Relaxed surfaces of IZn3O5F3 (Cmmm)

Miller indices refer to the conventional cell with roughly a = 6.6 Å, b = 6.6 Å, c = 12.2 Å. A slab's termination, or an adsorbate's site, needn't be the most stable one. Unless it was free, the lattice is the bulk crystal's, which may come from another functional.

A (010) slab (24 F, 8 I, 40 O and 24 Zn atoms), relaxed in r2SCAN+rVV10:
96
Lattice="6.4813 0 0 0 12.3385 0 0 0 26.9458" pbc="T T F"
O 0 2.866 7.03
O 0 9.472 7.03
O 0 0 7.121
F 0 6.169 7.072
Zn 0 4.589 8.185
Zn 0 7.75 8.185
O 1.904 1.499 8.318
O 4.577 1.499 8.318
I 0 1.591 8.304
I 0 10.747 8.304
O 1.904 10.84 8.318
O 4.577 10.84 8.318
F 2.026 4.613 8.374
F 4.455 4.613 8.374
F 2.026 7.726 8.374
F 4.455 7.726 8.374
Zn 3.241 0 8.514
Zn 3.241 2.982 8.622
Zn 3.241 9.357 8.622
Zn 3.241 6.169 8.669
O 0 0 9.599
O 0 2.879 9.642
O 0 9.459 9.642
F 0 6.169 9.657
O 3.241 0 10.591
O 3.241 2.938 10.591
F 3.241 6.169 10.621
O 3.241 9.401 10.591
Zn 0 6.169 11.638
Zn 0 0 11.691
Zn 0 2.987 11.678
Zn 0 9.351 11.678
O 1.391 1.483 11.801
O 5.091 1.483 11.801
I 3.241 1.591 11.849
F 1.26 4.597 11.783
F 5.221 4.597 11.783
F 1.26 7.741 11.783
F 5.221 7.741 11.783
I 3.241 10.747 11.849
O 1.391 10.856 11.801
O 5.091 10.856 11.801
Zn 3.241 4.593 11.97
Zn 3.241 7.745 11.97
O 3.241 0 13.079
O 3.241 2.89 13.153
F 3.241 6.169 13.224
O 3.241 9.449 13.153
F 0 6.169 13.722
O 0 2.89 13.792
O 0 9.449 13.792
O 0 0 13.867
Zn 0 4.593 14.976
Zn 0 7.745 14.976
O 1.85 1.483 15.145
O 4.631 1.483 15.145
I 0 1.591 15.096
I 0 10.747 15.096
O 1.85 10.856 15.145
O 4.631 10.856 15.145
F 1.98 4.597 15.163
F 4.501 4.597 15.163
F 1.98 7.741 15.163
F 4.501 7.741 15.163
Zn 3.241 0 15.254
Zn 3.241 2.987 15.267
Zn 3.241 6.169 15.308
Zn 3.241 9.351 15.267
F 0 6.169 16.325
O 0 0 16.355
O 0 2.938 16.354
O 0 9.401 16.354
O 3.241 0 17.347
O 3.241 2.879 17.304
F 3.241 6.169 17.289
O 3.241 9.459 17.304
Zn 0 2.982 18.324
Zn 0 6.169 18.277
Zn 0 9.357 18.324
Zn 0 0 18.432
O 1.337 1.499 18.627
O 5.144 1.499 18.627
I 3.241 1.591 18.642
F 1.215 4.613 18.571
F 5.266 4.613 18.571
F 1.215 7.726 18.571
F 5.266 7.726 18.571
I 3.241 10.747 18.642
O 1.337 10.84 18.627
O 5.144 10.84 18.627
Zn 3.241 4.589 18.761
Zn 3.241 7.75 18.761
O 3.241 0 19.825
O 3.241 2.866 19.915
F 3.241 6.169 19.874
O 3.241 9.472 19.915

A (001) slab (12 F, 4 I, 20 O and 12 Zn atoms), relaxed in r2SCAN+rVV10:
48
Lattice="4.6593 0 0 0.3027 9.3136 0 0 0 26.6185" pbc="T T F"
F 1.008 1.108 7.126
F 3.803 3.549 7.126
Zn 2.405 2.328 7.339
F 3.487 6.062 8.625
F 1.627 7.908 8.625
Zn 0.256 0.126 8.737
F 3.3 1.298 8.749
F 1.51 3.359 8.749
Zn 4.555 4.531 8.737
Zn 2.557 6.985 10.123
O 0.924 0.966 10.44
Zn 2.405 2.328 10.423
O 3.886 3.691 10.44
O 1.065 5.525 10.373
O 4.048 8.445 10.373
I 0.163 4.673 11.715
I 4.95 9.298 11.715
O 3.504 5.973 11.762
O 1.61 7.997 11.762
O 3.362 1.312 11.874
O 1.449 3.345 11.874
Zn 2.557 6.985 13.234
O 0.879 0.875 13.313
O 3.931 3.782 13.313
O 1.031 5.532 13.305
O 4.083 8.439 13.305
Zn 2.405 2.328 13.385
O 3.513 5.969 14.745
O 1.6 8.002 14.745
I 0.012 0.016 14.904
O 3.352 1.317 14.856
O 1.458 3.34 14.856
I 4.799 4.641 14.904
O 0.914 0.868 16.245
O 3.897 3.788 16.245
O 1.076 5.622 16.179
Zn 2.557 6.985 16.195
O 4.038 8.348 16.179
Zn 2.405 2.328 16.495
Zn 0.407 4.783 17.882
F 3.452 5.955 17.87
F 1.662 8.016 17.87
Zn 4.706 9.188 17.882
F 3.335 1.405 17.993
F 1.475 3.251 17.993
Zn 2.557 6.985 19.279
F 1.159 5.765 19.492
F 3.954 8.206 19.492

A (010) slab (36 F, 12 I, 60 O and 36 Zn atoms), relaxed in r2SCAN+rVV10 with the first 48 atoms held:
144
Lattice="6.4813 0 0 0 12.3385 0 0 0 33.6411" pbc="T T F"
F 0 6.169 13.835
O 0 0 13.907
O 0 2.914 13.858
O 0 9.425 13.858
Zn 3.241 0 15.147
O 1.852 1.487 15.147
O 4.629 1.487 15.147
I 0 1.598 15.147
Zn 3.241 2.993 15.147
Zn 0 4.602 15.147
F 1.983 4.604 15.147
F 4.499 4.604 15.147
Zn 3.241 6.169 15.147
Zn 0 7.737 15.147
F 1.983 7.734 15.147
F 4.499 7.734 15.147
Zn 3.241 9.346 15.147
I 0 10.741 15.147
O 1.852 10.852 15.147
O 4.629 10.852 15.147
O 0 0 16.386
O 0 2.914 16.435
O 0 9.425 16.435
F 0 6.169 16.458
O 3.241 2.914 17.206
F 3.241 6.169 17.183
O 3.241 9.425 17.206
O 3.241 0 17.255
Zn 0 0 18.494
O 1.389 1.487 18.494
O 5.093 1.487 18.494
I 3.241 1.598 18.494
Zn 0 2.993 18.494
F 1.258 4.604 18.494
Zn 3.241 4.602 18.494
F 5.223 4.604 18.494
Zn 0 6.169 18.494
F 1.258 7.734 18.494
Zn 3.241 7.737 18.494
F 5.223 7.734 18.494
Zn 0 9.346 18.494
I 3.241 10.741 18.494
O 1.389 10.852 18.494
O 5.093 10.852 18.494
O 3.241 0 19.734
O 3.241 2.914 19.783
F 3.241 6.169 19.806
O 3.241 9.425 19.783
O 0 0 7.138
O 0 2.873 7.055
F 0 6.169 7.125
O 0 9.466 7.055
Zn 0 4.59 8.244
Zn 0 7.749 8.244
O 1.904 1.497 8.323
O 4.577 1.497 8.323
I 0 1.592 8.322
I 0 10.746 8.322
O 1.904 10.842 8.323
O 4.577 10.842 8.323
F 2.028 4.609 8.363
F 4.453 4.609 8.363
F 2.028 7.729 8.363
F 4.453 7.729 8.363
Zn 3.241 0 8.495
Zn 3.241 2.979 8.589
Zn 3.241 6.169 8.613
Zn 3.241 9.359 8.589
O 0 0 9.616
O 0 2.874 9.669
F 0 6.169 9.718
O 0 9.465 9.669
O 3.241 0 10.576
O 3.241 2.932 10.562
F 3.241 6.169 10.566
O 3.241 9.407 10.562
Zn 0 0 11.734
Zn 0 2.991 11.741
Zn 0 6.169 11.736
Zn 0 9.347 11.741
O 1.391 1.485 11.802
O 5.09 1.485 11.802
I 3.241 1.591 11.825
F 1.259 4.598 11.799
F 5.222 4.598 11.799
F 1.259 7.74 11.799
F 5.222 7.74 11.799
I 3.241 10.747 11.825
O 1.391 10.854 11.802
O 5.09 10.854 11.802
Zn 3.241 4.59 11.887
Zn 3.241 7.749 11.887
O 3.241 0 13.054
O 3.241 2.904 13.112
F 3.241 6.169 13.138
O 3.241 9.435 13.112
O 0 2.904 20.529
F 0 6.169 20.504
O 0 9.435 20.529
O 0 0 20.587
O 1.849 1.485 21.839
O 4.632 1.485 21.839
I 0 1.591 21.817
Zn 0 4.59 21.755
F 1.981 4.598 21.842
F 4.5 4.598 21.842
Zn 0 7.749 21.755
F 1.981 7.74 21.842
F 4.5 7.74 21.842
I 0 10.747 21.817
O 1.849 10.854 21.839
O 4.632 10.854 21.839
Zn 3.241 0 21.907
Zn 3.241 2.991 21.9
Zn 3.241 6.169 21.905
Zn 3.241 9.347 21.9
O 0 0 23.066
O 0 2.932 23.079
F 0 6.169 23.075
O 0 9.407 23.079
F 3.241 6.169 23.923
O 3.241 0 24.025
O 3.241 2.874 23.973
O 3.241 9.465 23.973
Zn 0 6.169 25.028
Zn 0 0 25.146
Zn 0 2.979 25.052
Zn 0 9.359 25.052
O 1.336 1.497 25.318
O 5.145 1.497 25.318
I 3.241 1.592 25.32
F 1.213 4.609 25.279
F 5.269 4.609 25.279
F 1.213 7.729 25.279
F 5.269 7.729 25.279
I 3.241 10.746 25.32
O 1.336 10.842 25.318
O 5.145 10.842 25.318
Zn 3.241 4.59 25.397
Zn 3.241 7.749 25.397
O 3.241 0 26.504
F 3.241 6.169 26.517
O 3.241 2.873 26.586
O 3.241 9.466 26.586
